Relaxed point defects in InGaAs2 (Pna21)

Each is one defect in a periodic cell, named by the atoms that it adds and removes. Nearby atoms may have rearranged, and its site needn't be the most stable one. Unless it was free, the lattice is the bulk crystal's, which may come from another functional.

One In vacancy (As32Ga16In15), relaxed in r2SCAN:
63
Lattice="-7.1718 -8.3109 6.8322 7.1718 -8.3109 6.8322 7.1718 8.3109 6.8322" pbc="T T T"
As 0.689 -3.016 2.637
Ga 3.031 -3.111 3.411
Ga -0.574 -1.039 3.414
In 2.96 1.034 3.407
As 3.091 -3.216 5.88
As -0.549 -0.957 5.887
As -4.271 -7.186 6.064
As 2.912 -7.148 6.051
As -0.728 -5.263 6.063
As 2.93 1.082 6.063
Ga 0.551 -7.25 6.829
Ga 4.241 -5.187 6.809
Ga -3.114 -5.136 6.814
In 0.627 -3.12 6.835
In 4.342 -1.075 6.81
Ga 4.134 3.094 6.827
As 7.868 -2.997 9.153
As 0.511 -7.373 9.304
As 7.671 -7.354 9.295
As -3.095 -5.082 9.291
As 4.122 -5.096 9.285
As 7.677 0.935 9.292
As 4.081 3.224 9.308
As 0.678 -11.33 9.474
As 4.252 -9.461 9.487
As -2.877 -9.443 9.49
As 0.689 -3.017 9.483
As 4.3 -1.138 9.466
In -0.637 -5.185 10.24
In 6.619 -5.076 10.186
Ga 3.042 -3.109 10.232
Ga 10.077 -3.105 10.208
Ga 6.669 -1.134 10.207
Ga -0.582 -1.042 10.24
In 2.972 1.015 10.246
In 10.139 1.027 10.23
In 6.545 3.123 10.246
Ga 2.998 -11.426 10.331
Ga -0.546 -9.354 10.335
In 2.979 -7.265 10.252
As 3.086 -3.214 12.71
As 10.237 -3.222 12.693
As -0.528 -0.925 12.712
As 6.688 -0.949 12.694
As 2.783 -11.519 12.778
As -0.329 -9.461 12.782
As 2.913 -7.172 12.9
As -0.692 -5.322 12.888
As 6.516 -5.287 12.854
As -0.553 -13.42 12.979
In 4.124 -9.419 13.644
Ga 0.562 -7.34 13.646
Ga 0.546 -15.514 13.652
Ga 7.735 -7.278 13.659
Ga 4.185 -5.2 13.661
In 0.623 -3.129 13.654
In 7.799 -3.129 13.677
In 4.237 -1.032 13.669
In 11.353 -1.031 13.663
As 7.674 -7.353 16.136
As 4.129 -5.097 16.135
As 4.253 -9.465 16.299
In 6.564 -5.176 17.184
